Relaxed point defects in ZnGeSbAs (Cc)

Each is one defect in a periodic cell, named by the atoms that it adds and removes. Nearby atoms may have rearranged, and its site needn't be the most stable one. Unless it was free, the lattice is the bulk crystal's, which may come from another functional.

One As vacancy (As11Ge12Sb12Zn12, charge -3), loosely relaxed in r2SCAN+rVV10:
47
Lattice="-4.1006 -8.3082 5.7956 4.1006 -8.3082 -5.7956 8.3682 -4.1541 5.7984" pbc="T T T"
Sb 4.211 -9.195 -4.401
Ge 2.365 -5.027 -2.958
Ge 6.432 -9.187 -2.943
Zn 2.12 -9.567 -2.84
Sb 2.179 -7.286 -1.483
Sb 6.316 -11.362 -1.449
As 1.979 -11.474 -1.336
Zn 4.055 -11.208 -0.118
Ge 8.517 -11.459 0.042
Ge 4.367 -7.332 -0.005
Ge 0.237 -3.161 -0.026
Sb 0.042 -10.018 1.008
Ge 0.203 -13.079 1.287
Sb 4.259 -13.379 1.413
As 4.247 -9.313 1.449
As 0.196 -5.222 1.373
Sb 4.28 -5.11 1.426
As 8.459 -13.44 1.502
Sb 8.427 -9.251 1.485
Ge 2.102 -9.177 2.746
Zn 2.045 -13.525 2.826
Ge 6.418 -13.447 2.934
Zn 6.233 -9.444 2.882
Zn 2.125 -5.254 2.906
Ge -1.726 -4.976 2.918
Ge 6.482 -5.047 2.884
Zn 6.284 -17.606 3.013
Sb -1.875 -7.281 4.204
As 6.392 -19.676 4.344
As 2.226 -15.504 4.286
As -1.906 -11.358 4.309
Sb 2.269 -11.35 4.28
As 6.374 -11.42 4.345
As 2.266 -7.228 4.332
Sb 6.369 -7.249 4.345
Sb 6.601 -15.495 4.583
Zn 8.437 -19.353 5.694
Zn 4.24 -15.438 5.665
Zn 0.103 -11.233 5.747
Ge 4.394 -11.438 5.825
Zn 8.362 -11.449 5.774
Ge 0.272 -7.275 5.771
Zn 4.202 -7.094 5.838
As 4.342 -13.487 7.194
As 0.26 -9.262 7.234
Sb 4.374 -9.262 7.318
Zn 6.437 -13.62 8.503

One As vacancy (As11Ge12Sb12Zn12, charge +1), relaxed in r2SCAN+rVV10:
47
Lattice="-4.1006 -8.3082 5.7956 4.1006 -8.3082 -5.7956 8.3682 -4.1541 5.7984" pbc="T T T"
Sb 4.191 -9.388 -4.315
Ge 2.668 -5.073 -3.144
Ge 6.409 -9.267 -2.902
Sb 2.182 -7.228 -1.491
As 2.087 -11.418 -1.377
Sb 6.307 -11.444 -1.428
As 6.32 -7.354 -1.383
Ge 0.248 -3.244 -0.086
Zn 4.098 -11.249 -0.046
Ge 4.312 -7.356 0.025
Ge 8.491 -11.471 0.051
Ge 0.143 -11.732 0.178
Sb 4.287 -13.46 1.411
Sb 0.121 -9.373 1.392
As 0.163 -5.19 1.433
As 8.439 -13.496 1.454
As 4.305 -9.359 1.451
Sb 4.259 -5.15 1.458
Sb 8.588 -9.328 1.564
Zn 6.238 -17.691 2.921
Zn 10.376 -13.588 2.935
Ge 6.47 -13.38 2.919
Zn 6.284 -9.411 2.889
Ge 2.302 -9.226 2.876
Zn 2.104 -5.302 2.916
Ge 6.47 -5.066 2.89
Ge -1.829 -5.024 2.884
Zn 2.392 -13.632 3.163
As -1.887 -11.444 4.239
As 6.331 -19.686 4.329
As 6.39 -11.397 4.34
As 2.244 -7.261 4.338
Sb -1.887 -7.238 4.308
Sb 6.369 -7.249 4.345
Sb 6.37 -15.582 4.42
Sb 2.168 -11.38 4.385
Zn 8.37 -19.896 5.579
Zn 4.184 -15.502 5.845
Ge 4.408 -11.49 5.807
Zn -0.035 -11.293 5.795
Zn 8.368 -11.285 5.763
Ge 0.275 -7.369 5.799
Zn 4.2 -7.15 5.8
As 4.341 -13.493 7.222
As 0.186 -9.348 7.238
Sb 4.317 -9.302 7.269
Zn 6.325 -13.595 8.665

One As vacancy (As11Ge12Sb12Zn12, charge -1), relaxed in r2SCAN+rVV10:
47
Lattice="-4.1006 -8.3082 5.7956 4.1006 -8.3082 -5.7956 8.3682 -4.1541 5.7984" pbc="T T T"
Sb 4.174 -9.241 -4.33
Ge 2.72 -5.036 -3.042
Ge 6.391 -9.261 -2.901
As 2.116 -11.369 -1.478
Sb 2.138 -7.17 -1.472
Sb 6.322 -11.441 -1.44
As 6.316 -7.361 -1.36
Zn 4.096 -11.271 -0.068
Ge 4.283 -7.402 0.03
Ge 0.198 -3.158 -0.03
Ge 0.271 -12.044 0.129
Ge 8.504 -11.454 0.057
Sb 0.112 -9.553 1.331
Sb 4.276 -13.459 1.417
As 8.428 -13.487 1.426
As 0.156 -5.18 1.391
Sb 4.261 -5.164 1.436
As 4.311 -9.379 1.467
Sb 8.609 -9.322 1.59
Ge 2.265 -9.267 2.849
Zn 6.23 -17.691 2.932
Zn 10.363 -13.531 2.942
Ge 6.472 -13.413 2.937
Zn 6.318 -9.445 2.897
Zn 2.097 -5.299 2.892
Ge 6.469 -5.056 2.897
Ge -1.785 -4.991 2.866
Zn 2.389 -13.653 3.17
As -1.975 -11.412 4.276
As 2.209 -7.281 4.31
Sb 6.346 -7.251 4.338
Sb -1.89 -7.224 4.259
As 6.364 -19.675 4.356
Sb 6.442 -15.584 4.439
Sb 2.154 -11.389 4.395
As 6.379 -11.408 4.351
Zn 8.426 -19.596 5.667
Zn 4.228 -15.531 5.839
Ge 4.399 -11.492 5.814
Zn 8.359 -11.384 5.808
Zn -0.084 -11.28 5.782
Ge 0.249 -7.367 5.795
Zn 4.17 -7.149 5.781
As 4.339 -13.496 7.219
As 0.18 -9.344 7.241
Sb 4.327 -9.3 7.276
Zn 6.344 -13.607 8.644

One As vacancy (As11Ge12Sb12Zn12, charge -4, atomic moments summing to 0.6 μB), loosely relaxed in r2SCAN+rVV10:
47
Lattice="-4.1006 -8.3082 5.7956 4.1006 -8.3082 -5.7956 8.3682 -4.1541 5.7984" pbc="T T T"
Sb 4.209 -9.262 -4.383
Ge 2.404 -5.079 -3.003
Ge 6.442 -9.182 -2.942
Zn 2.114 -9.56 -2.795
Sb 2.121 -7.264 -1.485
Sb 6.315 -11.355 -1.448
As 1.944 -11.479 -1.318
Zn 4.035 -11.223 -0.124
Ge 4.341 -7.332 -0.052
Zn 0.071 -15.327 -0.042
Ge 8.524 -11.473 0.038
Ge 0.267 -3.185 -0.028
Sb 0.143 -9.748 1.11
Ge 0.14 -13.17 1.157
Sb 4.253 -13.374 1.429
As 4.246 -9.295 1.422
As 0.174 -5.221 1.368
Sb 4.278 -5.121 1.403
As 8.462 -13.438 1.521
Sb 8.424 -9.266 1.486
Zn 1.962 -13.553 2.741
Zn -1.915 -9.428 2.706
Ge 2.152 -9.114 2.784
Zn 6.213 -9.444 2.87
Zn 2.116 -5.241 2.889
Ge -1.734 -4.969 2.932
Ge 6.478 -5.044 2.877
Ge 6.418 -13.476 2.964
Zn 6.295 -17.578 3.051
Sb 2.227 -11.354 4.23
Sb -1.885 -7.278 4.225
As 2.241 -15.491 4.283
As -1.906 -11.379 4.255
As 6.37 -11.405 4.325
Sb 6.381 -7.25 4.345
As 2.296 -7.18 4.364
Sb 6.679 -15.505 4.644
Zn 4.277 -15.458 5.66
Zn 0.074 -11.224 5.721
Zn 8.325 -11.465 5.843
Ge 4.373 -11.448 5.782
Ge 0.276 -7.265 5.774
Zn 4.238 -7.092 5.867
As 4.347 -13.483 7.183
As 0.273 -9.265 7.232
Sb 4.371 -9.283 7.319
As 2.308 -11.376 10.139

One Sb vacancy (As12Ge12Sb11Zn12, charge -3), loosely relaxed in r2SCAN+rVV10:
47
Lattice="-4.1006 -8.3082 5.7956 4.1006 -8.3082 -5.7956 8.3682 -4.1541 5.7984" pbc="T T T"
Sb 4.273 -9.139 -4.327
Ge 6.461 -9.196 -2.829
Ge 1.987 -5.844 -2.212
As 2.25 -11.472 -1.489
Sb 6.357 -11.448 -1.467
As 2.143 -3.31 -1.524
Zn 0.373 -6.9 -0.456
Ge 4.02 -7.401 -0.275
Zn 4.199 -11.3 0.012
Ge 0.253 -3.081 0.016
Zn 0.062 -15.176 0.097
Ge 0.309 -11.54 0.116
Ge 8.523 -11.417 0.052
Sb 0.2 -9.105 1.224
As 0.211 -5.152 1.326
Sb 4.315 -5.241 1.334
As 8.405 -13.452 1.449
As 4.303 -9.302 1.395
Sb 4.209 -13.485 1.476
Sb 8.516 -9.333 1.641
As -0.158 -13.374 1.718
Zn 10.441 -13.855 2.704
Zn -1.92 -9.51 2.81
Zn 6.226 -9.501 2.844
Ge 2.319 -9.256 2.819
Zn 2.172 -5.284 2.826
Ge -1.75 -5.113 2.84
Zn 6.265 -17.766 2.944
Zn 1.974 -13.706 2.887
Ge 6.42 -13.422 2.947
Ge 6.456 -5.081 2.899
Sb 2.193 -11.443 4.306
As 6.414 -11.419 4.349
Sb -1.927 -7.3 4.345
As 2.264 -7.258 4.296
Sb 6.407 -7.288 4.345
As 6.435 -19.72 4.404
Sb 6.439 -15.597 4.427
As 2.228 -15.579 4.46
Ge 4.407 -11.505 5.786
Zn -0.023 -11.322 5.759
Ge 0.294 -7.351 5.795
Zn 4.222 -7.135 5.781
Zn 4.239 -15.508 5.876
As 0.21 -9.357 7.227
As 4.375 -13.483 7.258
Sb 4.343 -9.313 7.263

One Sb vacancy (As12Ge12Sb11Zn12, charge +1), relaxed in r2SCAN+rVV10:
47
Lattice="-4.1006 -8.3082 5.7956 4.1006 -8.3082 -5.7956 8.3682 -4.1541 5.7984" pbc="T T T"
Sb 4.247 -9.25 -4.303
Ge 6.467 -9.214 -2.862
Ge 2.311 -5.28 -2.67
Sb 6.345 -11.445 -1.462
As 2.215 -11.503 -1.384
As 6.284 -7.303 -1.368
Ge 3.981 -7.367 -0.356
Ge 0.185 -11.527 0.026
Ge 8.539 -11.46 0.003
Zn 4.208 -11.277 0.018
Ge 0.222 -3.136 -0.009
Sb 4.283 -5.261 1.319
As 8.44 -13.47 1.448
Sb 0.188 -9.322 1.447
As 4.286 -9.28 1.36
As 0.227 -5.144 1.421
As 0.123 -13.492 1.546
Sb 4.279 -13.47 1.465
Sb 8.54 -9.334 1.542
Zn 10.407 -13.929 2.75
Zn 6.256 -9.382 2.786
Ge 6.453 -5.097 2.842
Zn 6.285 -17.77 2.918
Zn 2.143 -13.663 2.925
Ge 6.469 -13.411 2.905
Zn -2 -9.482 2.882
Ge 2.392 -9.261 2.891
Zn 2.216 -5.297 2.874
Ge -1.792 -5.14 2.862
As 6.386 -11.379 4.258
As 2.273 -7.267 4.32
Sb 6.387 -7.271 4.326
Sb 6.355 -15.603 4.388
Sb 2.22 -11.46 4.361
As -1.871 -11.444 4.365
Sb -1.923 -7.315 4.369
Zn 8.353 -19.531 5.811
Zn 4.173 -15.413 5.832
Ge 4.43 -11.49 5.79
Ge 0.3 -7.352 5.79
Zn 4.227 -7.127 5.783
Zn 0.057 -11.288 5.851
Zn 8.127 -11.288 5.916
As 4.394 -13.478 7.264
As 0.229 -9.324 7.253
Sb 4.348 -9.304 7.252
As 2.305 -11.442 10.122

One Sb vacancy (As12Ge12Sb11Zn12, charge -1), loosely relaxed in r2SCAN+rVV10:
47
Lattice="-4.1006 -8.3082 5.7956 4.1006 -8.3082 -5.7956 8.3682 -4.1541 5.7984" pbc="T T T"
Sb 4.267 -9.251 -4.32
Ge 6.46 -9.195 -2.844
Ge 2.264 -5.473 -2.636
Sb 6.345 -11.435 -1.467
As 2.218 -11.426 -1.375
As 6.22 -7.255 -1.387
Ge 3.935 -7.454 -0.263
Zn 0.013 -15.364 0.008
Ge 0.187 -11.543 0.031
Ge 8.532 -11.423 0.009
Ge 0.256 -3.133 -0.033
Zn 4.221 -11.286 0.064
Sb 4.283 -5.264 1.299
As 8.449 -13.435 1.433
As 4.366 -9.299 1.425
As 0.215 -5.122 1.42
As 0.079 -13.465 1.527
Sb 4.271 -13.486 1.467
Sb 0.222 -9.336 1.455
Sb 8.542 -9.267 1.497
Zn 10.419 -13.856 2.757
Zn 6.33 -9.441 2.839
Ge 6.443 -5.09 2.843
Zn 6.263 -17.77 2.91
Zn 2.092 -13.655 2.905
Ge 6.478 -13.423 2.915
Zn -2.011 -9.479 2.866
Ge 2.438 -9.281 2.906
Zn 2.214 -5.287 2.866
Ge -1.788 -5.082 2.889
As -1.894 -11.488 4.27
As 6.403 -11.402 4.302
Sb -1.911 -7.292 4.336
As 2.275 -7.26 4.314
Sb 6.407 -7.27 4.324
Sb 6.35 -15.595 4.375
Sb 2.23 -11.448 4.365
Zn 4.126 -15.445 5.798
Ge 4.434 -11.482 5.816
Zn 0.014 -11.316 5.793
Ge 0.302 -7.36 5.795
Zn 4.241 -7.11 5.775
Zn 8.16 -11.314 5.948
As 4.379 -13.479 7.231
As 0.206 -9.352 7.225
Sb 4.349 -9.278 7.264
As 2.31 -11.426 10.129

One Sb vacancy (As12Ge12Sb11Zn12, charge -2, atomic moments summing to 0.5 μB), relaxed in r2SCAN+rVV10:
47
Lattice="-4.1006 -8.3082 5.7956 4.1006 -8.3082 -5.7956 8.3682 -4.1541 5.7984" pbc="T T T"
Sb 4.243 -9.193 -4.256
Ge 6.478 -9.202 -2.826
Ge 1.922 -5.64 -2.29
Sb 6.354 -11.449 -1.461
As 2.218 -11.517 -1.387
Zn 0.334 -6.916 -0.419
Ge 4.024 -7.415 -0.297
Ge 8.535 -11.433 0.039
Zn 4.217 -11.292 0.046
Ge 0.235 -3.077 0.03
Zn 0.014 -15.287 0.09
Ge 0.216 -11.566 0.136
Sb 0.217 -9.146 1.248
Sb 4.312 -5.258 1.319
As 0.226 -5.147 1.346
As 4.311 -9.283 1.394
Sb 4.242 -13.491 1.475
As 8.432 -13.456 1.452
Sb 8.483 -9.295 1.556
As -0.114 -13.465 1.707
Zn 10.398 -13.901 2.797
Zn -1.935 -9.483 2.81
Zn 6.238 -9.481 2.833
Ge 2.344 -9.252 2.833
Zn 2.19 -5.28 2.833
Zn 6.266 -17.778 2.919
Zn 2.019 -13.688 2.89
Ge 6.45 -13.419 2.935
Ge -1.76 -5.134 2.853
Ge 6.463 -5.089 2.871
As -1.949 -11.528 4.299
Sb 2.214 -11.44 4.307
As 6.435 -11.407 4.323
As 2.271 -7.252 4.295
Sb 6.41 -7.281 4.334
As 2.223 -15.573 4.439
Sb 6.411 -15.607 4.394
Sb -1.932 -7.319 4.361
Zn 4.227 -15.458 5.833
Ge 4.432 -11.484 5.781
Zn 0.012 -11.329 5.779
Ge 0.302 -7.355 5.79
Zn 4.231 -7.129 5.774
As 4.388 -13.465 7.238
As 0.212 -9.357 7.217
Sb 4.351 -9.302 7.258
As 2.326 -11.424 10.165

One Zn vacancy (As12Ge12Sb12Zn11, charge -2), relaxed in r2SCAN+rVV10:
47
Lattice="-4.1006 -8.3082 5.7956 4.1006 -8.3082 -5.7956 8.3682 -4.1541 5.7984" pbc="T T T"
Sb 4.314 -9.125 -4.589
Zn 2.182 -9.409 -3.02
Ge 6.387 -9.271 -2.93
Ge 2.352 -5.042 -2.95
As 2.199 -11.373 -1.518
Sb 2.188 -7.256 -1.508
Sb 6.344 -11.442 -1.449
Ge 0.246 -11.506 0.027
Ge 8.594 -11.507 -0.036
Zn 4.139 -11.346 -0.025
Ge 4.374 -7.372 -0.017
Zn 0.028 -7.166 -0.021
Ge 0.205 -3.19 0.051
As 0.115 -13.649 1.229
Sb 4.274 -13.518 1.45
As 8.479 -13.486 1.423
As 4.291 -9.368 1.42
As 0.116 -5.213 1.444
Sb 4.261 -5.191 1.45
Sb 0.075 -9.297 1.508
Sb 8.452 -9.332 1.458
Zn 2.008 -13.632 2.803
Ge 6.489 -13.414 2.89
Zn 6.264 -9.479 2.891
Ge 2.315 -9.243 2.905
Zn 2.082 -5.32 2.899
Ge 6.459 -5.072 2.921
Zn 6.297 -17.882 2.993
Zn -2.097 -9.329 3.042
Ge -1.823 -5.181 2.994
As 2.25 -15.573 4.309
Sb 6.413 -15.607 4.344
Sb 2.211 -11.465 4.316
As -1.943 -11.406 4.343
As 6.393 -11.438 4.346
Sb 6.381 -7.299 4.34
As 2.217 -7.277 4.365
Sb -2.215 -7.247 4.676
Zn 4.221 -15.462 5.784
Ge 4.407 -11.523 5.815
Zn 0.037 -11.311 5.788
Ge 0.206 -7.424 5.806
Zn 4.208 -7.17 5.81
As 4.357 -13.509 7.255
As 0.236 -9.389 7.291
Sb 4.339 -9.335 7.29
As 2.494 -11.495 10.275

One Ge vacancy (As12Ge11Sb12Zn12, charge -4), loosely relaxed in r2SCAN+rVV10:
47
Lattice="-4.1006 -8.3082 5.7956 4.1006 -8.3082 -5.7956 8.3682 -4.1541 5.7984" pbc="T T T"
Sb 4.18 -9.27 -4.315
Ge 6.407 -9.237 -2.883
Zn 1.994 -9.284 -2.79
Sb 2.273 -6.885 -1.802
Sb 6.326 -11.475 -1.49
As 2.181 -11.358 -1.495
Zn 0.198 -7.166 -0.2
Ge 4.248 -7.464 -0.088
Ge 0.331 -3.09 -0.061
Zn 4.153 -11.33 -0.029
Zn 0.028 -15.291 0.14
Ge 0.278 -11.624 0.098
Ge 8.462 -11.426 0.09
As 0.166 -5.163 1.311
As 8.433 -13.505 1.431
Sb 0.137 -9.283 1.374
Sb 4.292 -5.218 1.355
Sb 4.229 -13.5 1.474
As 4.357 -9.394 1.457
As -0.146 -13.432 1.698
Sb 8.757 -9.419 1.765
Zn 6.379 -9.448 2.834
Zn 2.114 -5.321 2.81
Zn 1.984 -13.707 2.861
Ge 6.459 -13.423 2.92
Ge 2.331 -9.291 2.861
Ge 6.445 -5.065 2.919
Ge -1.769 -5.037 2.866
Zn 6.24 -17.767 2.959
Zn -1.99 -9.482 2.978
As -1.984 -11.619 4.118
Sb 2.207 -11.477 4.335
As 6.412 -11.414 4.342
As 2.244 -7.28 4.304
As 6.387 -19.723 4.424
As 2.279 -15.61 4.435
Sb 6.392 -15.593 4.441
Sb 6.406 -7.276 4.362
Sb -1.957 -7.225 4.355
Zn -0.109 -11.306 5.65
Ge 4.417 -11.554 5.815
Ge 0.265 -7.375 5.799
Zn 4.212 -7.171 5.787
Zn 4.215 -15.64 5.985
As 0.191 -9.397 7.214
As 4.366 -13.528 7.285
Sb 4.327 -9.344 7.279

One Ge vacancy (As12Ge11Sb12Zn12, charge -3, atomic moments summing to 0.6 μB), loosely relaxed in r2SCAN+rVV10:
47
Lattice="-4.1006 -8.3082 5.7956 4.1006 -8.3082 -5.7956 8.3682 -4.1541 5.7984" pbc="T T T"
Sb 4.204 -9.264 -4.335
Ge 6.414 -9.232 -2.883
Sb 2.166 -6.887 -1.79
As 2.163 -3.373 -1.602
Sb 6.328 -11.468 -1.494
As 2.2 -11.367 -1.489
Ge 4.24 -7.379 -0.105
Zn 4.168 -11.313 -0.027
Ge 0.313 -3.134 -0.038
Zn 0.034 -15.284 0.119
Ge 0.285 -11.611 0.075
Ge 8.46 -11.429 0.077
As 8.43 -13.5 1.432
Sb 0.148 -9.298 1.382
As 4.326 -9.349 1.418
As 0.152 -5.179 1.356
Sb 4.308 -5.181 1.395
Sb 4.246 -13.483 1.471
As -0.11 -13.412 1.672
Sb 8.746 -9.427 1.75
Zn 2.011 -13.697 2.842
Zn 6.356 -9.445 2.784
Zn 2.118 -5.322 2.823
Zn 10.379 -13.483 2.944
Ge 6.46 -13.43 2.924
Zn -1.981 -9.55 2.942
Ge 2.339 -9.282 2.871
Ge -1.797 -5.068 2.875
Ge 6.462 -5.075 2.944
Zn 6.241 -17.771 2.967
Sb 2.213 -11.484 4.336
As 6.377 -11.404 4.32
Sb -1.951 -7.28 4.35
As 2.253 -7.274 4.312
As 6.39 -19.725 4.43
As 2.276 -15.596 4.423
Sb 6.391 -15.599 4.447
Sb 6.412 -7.299 4.358
Zn 8.475 -11.298 5.626
Zn -0.061 -11.292 5.7
Ge 4.414 -11.549 5.82
Ge 0.272 -7.361 5.797
Zn 4.224 -7.172 5.784
Zn 4.209 -15.624 5.975
As 0.202 -9.367 7.227
As 4.367 -13.534 7.295
Sb 4.314 -9.339 7.279

One interstitial As atom (As13Ge12Sb12Zn12, charge +1), relaxed in r2SCAN+rVV10:
49
Lattice="-4.1006 -8.3082 5.7956 4.1006 -8.3082 -5.7956 8.3682 -4.1541 5.7984" pbc="T T T"
Sb 4.227 -8.397 -3.823
Ge 2.317 -5.145 -2.865
Ge 6.551 -8.961 -2.645
Sb 6.249 -11.376 -1.573
Sb 2.445 -7.479 -1.606
As 2.172 -11.613 -1.44
As 2.161 -3.225 -1.376
Ge 0.233 -11.54 0.045
Ge 8.447 -11.45 -0.035
Zn 4.145 -11.318 -0.034
Ge 4.499 -7.338 0.09
As 8.36 -13.464 1.353
As 4.294 -9.387 1.412
As 0.147 -5.538 1.35
As 0.21 -13.445 1.487
Sb 4.265 -13.449 1.47
Sb 0.155 -9.411 1.498
Sb 8.489 -9.331 1.497
Sb 4.269 -5.149 1.497
As -0.029 -2.644 2.015
Zn 10.239 -14.095 2.65
Zn 6.254 -9.548 2.81
Zn 6.26 -17.798 2.908
Ge 6.456 -13.471 2.901
Ge 2.357 -9.24 2.935
Zn 2.076 -5.354 2.87
Ge -1.824 -5.312 2.867
Ge 6.502 -5.108 2.908
Zn 2.156 -13.575 2.991
Zn -1.992 -9.575 2.993
Sb 6.264 -7.364 4.217
As 6.397 -11.471 4.28
Sb 6.414 -15.638 4.386
Sb 2.202 -11.403 4.41
Sb -1.923 -7.43 4.43
As 2.224 -7.257 4.361
As 2.466 -15.361 4.621
Zn 8.314 -19.342 5.631
Zn 8.364 -11.628 5.657
Ge 8.416 -7.709 5.654
Ge 4.445 -11.488 5.819
Zn 4.198 -7.149 5.778
Zn 0.012 -11.269 5.88
Ge 0.272 -7.333 5.855
Zn 4.421 -15.374 6.024
As 0.156 -9.288 7.295
Sb 4.337 -9.305 7.252
As 4.444 -13.391 7.352
As 2.242 -11.45 10.135

One interstitial As atom (As13Ge12Sb12Zn12, charge +3), loosely relaxed in r2SCAN+rVV10:
49
Lattice="-4.1006 -8.3082 5.7956 4.1006 -8.3082 -5.7956 8.3682 -4.1541 5.7984" pbc="T T T"
Sb 4.257 -9.343 -4.343
Ge 6.442 -9.215 -2.886
Ge 2.293 -5.133 -2.926
Sb 6.331 -11.407 -1.465
Sb 2.269 -7.297 -1.454
As 2.195 -11.241 -1.394
As 2.241 -3.233 -1.365
Ge 0.155 -11.573 -0.085
Zn 0.116 -7.096 -0.093
Ge 8.513 -11.516 0.009
Zn 4.188 -11.295 0.001
Ge 0.227 -3.222 0.016
Ge 4.423 -7.348 0.062
As 0.163 -13.529 1.388
Sb 4.256 -13.466 1.426
As 8.467 -13.486 1.438
As 4.356 -9.356 1.446
Sb 8.435 -9.339 1.468
Sb 4.311 -5.158 1.485
As 0.147 -5.138 1.549
Sb 0.24 -9.471 1.567
Zn 10.422 -13.557 2.85
Zn 6.256 -17.797 2.898
Zn 2.102 -13.644 2.857
Ge 6.481 -13.41 2.857
Zn 6.299 -9.459 2.928
Zn 2.153 -5.297 2.938
Ge 2.472 -9.195 2.993
Ge 6.458 -5.099 2.974
Ge -1.85 -4.884 2.987
Sb 6.344 -15.593 4.29
As 6.38 -11.457 4.323
Sb 2.163 -11.45 4.279
As 2.243 -15.539 4.352
Sb 6.411 -7.306 4.368
As 2.336 -7.223 4.387
Sb -1.847 -7.138 4.392
Ge 4.346 -11.506 5.736
Zn 8.314 -19.677 5.765
Zn 4.228 -15.525 5.777
Ge 0.375 -7.376 5.827
Zn 4.286 -7.143 5.839
Zn 0.118 -11.296 5.85
As 4.281 -13.517 7.207
As 0.209 -9.338 7.248
Sb 4.327 -9.317 7.278
As 6.669 -11.744 7.431
Zn 6.232 -13.943 8.691
As 2.273 -11.407 10.141

One interstitial As atom (As13Ge12Sb12Zn12, charge -1), loosely relaxed in r2SCAN+rVV10:
49
Lattice="-4.1006 -8.3082 5.7956 4.1006 -8.3082 -5.7956 8.3682 -4.1541 5.7984" pbc="T T T"
Sb 4.268 -9.221 -4.413
Ge 6.43 -9.353 -2.883
Ge 2.18 -5.556 -2.693
As 2.256 -11.404 -1.569
Sb 6.281 -11.549 -1.453
As 2.088 -3.376 -1.423
Sb 2.029 -7.613 -1.166
As 6.47 -7.544 -1.235
Ge 0.267 -10.994 -0.247
Ge 8.495 -11.541 -0.024
Zn 4.112 -11.299 0.005
Ge 4.369 -7.444 0.055
Ge 0.192 -3.198 0.117
Sb 4.176 -13.511 1.408
As 8.441 -13.508 1.424
Sb 0.04 -8.928 1.441
Sb 4.282 -5.216 1.444
As 4.303 -9.387 1.496
Sb 8.483 -9.418 1.52
As 0.135 -5.141 1.521
As 0.083 -14.29 1.796
As -0.105 -11.862 1.902
Zn 6.282 -17.796 2.812
Zn 10.469 -13.622 2.798
Ge 6.407 -13.4 2.821
Zn 6.274 -9.497 2.913
Ge 2.263 -9.241 2.85
Zn 2.138 -5.425 2.92
Ge -1.871 -5.176 2.935
Ge 6.493 -5.198 2.88
Zn 2.193 -14.048 3.014
Sb 1.921 -11.597 3.999
Sb 6.404 -15.592 4.242
As 6.264 -11.462 4.316
Sb -1.903 -7.44 4.26
As 2.267 -7.344 4.39
Sb 6.391 -7.335 4.396
Zn 8.34 -19.623 5.519
Ge 4.194 -11.56 5.69
Zn -0.015 -11.361 5.744
Zn 8.152 -11.012 5.739
Ge 0.247 -7.409 5.791
Zn 4.224 -7.178 5.83
Zn 4.405 -15.528 5.927
As 4.377 -13.502 7.235
As 0.194 -9.413 7.203
Sb 4.361 -9.394 7.198
Zn 6.353 -13.953 8.631
As 2.222 -11.466 10.028

One interstitial As atom (As13Ge12Sb12Zn12, charge -3), loosely relaxed in r2SCAN+rVV10:
49
Lattice="-4.1006 -8.3082 5.7956 4.1006 -8.3082 -5.7956 8.3682 -4.1541 5.7984" pbc="T T T"
Sb 4.135 -9.371 -4.201
Ge 6.395 -9.202 -2.785
Ge 2.289 -5.022 -2.825
Sb 2.391 -7.531 -1.956
Sb 6.343 -11.386 -1.342
As 2.205 -11.254 -1.147
Ge 0.507 -3.052 -0.157
Ge 4.25 -7.281 -0.054
Zn -0.082 -15.538 0.141
Ge 8.579 -11.502 0.059
Ge 0.176 -11.439 0.126
Zn 4.231 -11.124 0.196
As 1.039 -5.26 0.697
Sb 0.139 -9.129 1.338
As 8.403 -13.566 1.389
As 0.075 -13.489 1.431
Sb 4.275 -13.505 1.409
Sb 8.446 -9.287 1.501
Sb 3.801 -5.146 1.479
As 4.354 -9.164 1.556
Zn 10.322 -14.831 2.292
Zn 2.08 -13.649 2.824
Ge 6.299 -5.077 2.763
Ge 6.446 -13.394 2.888
Ge 2.277 -9.203 2.863
Zn 6.308 -9.35 3.006
Zn 6.234 -17.79 3.068
Zn 1.333 -5.206 3.116
Ge -1.043 -5.032 3.67
As -1.722 -11.149 4.118
Sb 2.155 -11.466 4.247
As 6.376 -11.399 4.319
As 2.057 -7.225 4.255
Sb 6.393 -15.552 4.386
As 2.245 -15.5 4.412
Sb 6.484 -7.172 4.393
Sb -2.021 -7.309 4.523
Zn 8.606 -11.4 5.346
Zn 4.056 -7.122 5.59
Ge 4.317 -11.499 5.729
Zn 4.231 -15.411 5.848
Zn 0.056 -11.31 5.809
Ge 0.222 -7.494 5.889
Sb 4.013 -9.297 7.089
As 4.308 -13.413 7.233
As 6.535 -8.838 7.204
As 0.191 -9.423 7.369
Zn 6.347 -13.336 8.541
As 2.326 -11.493 10.168

One interstitial As atom (As13Ge12Sb12Zn12, charge +2, atomic moments summing to 0.6 μB), loosely relaxed in r2SCAN+rVV10:
49
Lattice="-4.1006 -8.3082 5.7956 4.1006 -8.3082 -5.7956 8.3682 -4.1541 5.7984" pbc="T T T"
Sb 4.244 -9.271 -4.357
Ge 6.42 -9.249 -2.897
Ge 2.326 -5.147 -2.926
Sb 6.339 -11.426 -1.441
As 2.195 -11.256 -1.407
Sb 2.203 -7.284 -1.444
Ge 0.167 -11.554 -0.03
Ge 8.527 -11.525 0.028
Zn 4.18 -11.279 0.01
Ge 4.381 -7.353 0.043
Ge 0.243 -3.115 -0.021
Sb 0.554 -9.271 1.302
As 0.197 -13.524 1.386
As 8.471 -13.507 1.446
Sb 4.2 -5.145 1.443
Sb 4.298 -13.446 1.465
Sb 8.457 -9.355 1.481
As 4.389 -9.342 1.459
As 0.171 -5.038 1.46
Zn 6.259 -17.798 2.929
Zn 2.126 -13.626 2.879
Zn 10.423 -13.553 2.869
Ge 6.504 -13.411 2.905
Zn 6.316 -9.496 2.941
Zn 2.087 -5.285 2.93
Ge -1.81 -4.882 2.936
Ge 2.517 -9.237 3.037
Ge 6.327 -5.136 2.951
As 2.199 -15.578 4.311
Sb 6.347 -15.597 4.336
Sb 2.238 -11.465 4.35
As -1.838 -11.502 4.359
As 6.377 -11.469 4.362
Sb 6.396 -7.326 4.371
As 2.336 -7.221 4.371
Sb -1.773 -7.061 4.447
Zn 8.347 -19.638 5.725
Zn 4.152 -15.583 5.732
Zn 8.384 -11.067 5.708
Ge 4.406 -11.529 5.84
Zn 0.116 -11.262 5.812
Zn 4.267 -7.169 5.85
Ge 0.42 -7.353 5.878
As 4.046 -13.602 7.126
As 0.216 -9.339 7.264
Sb 4.328 -9.33 7.312
As 6.856 -12.002 7.737
Zn 5.965 -14.109 8.499
As 2.275 -11.445 10.132
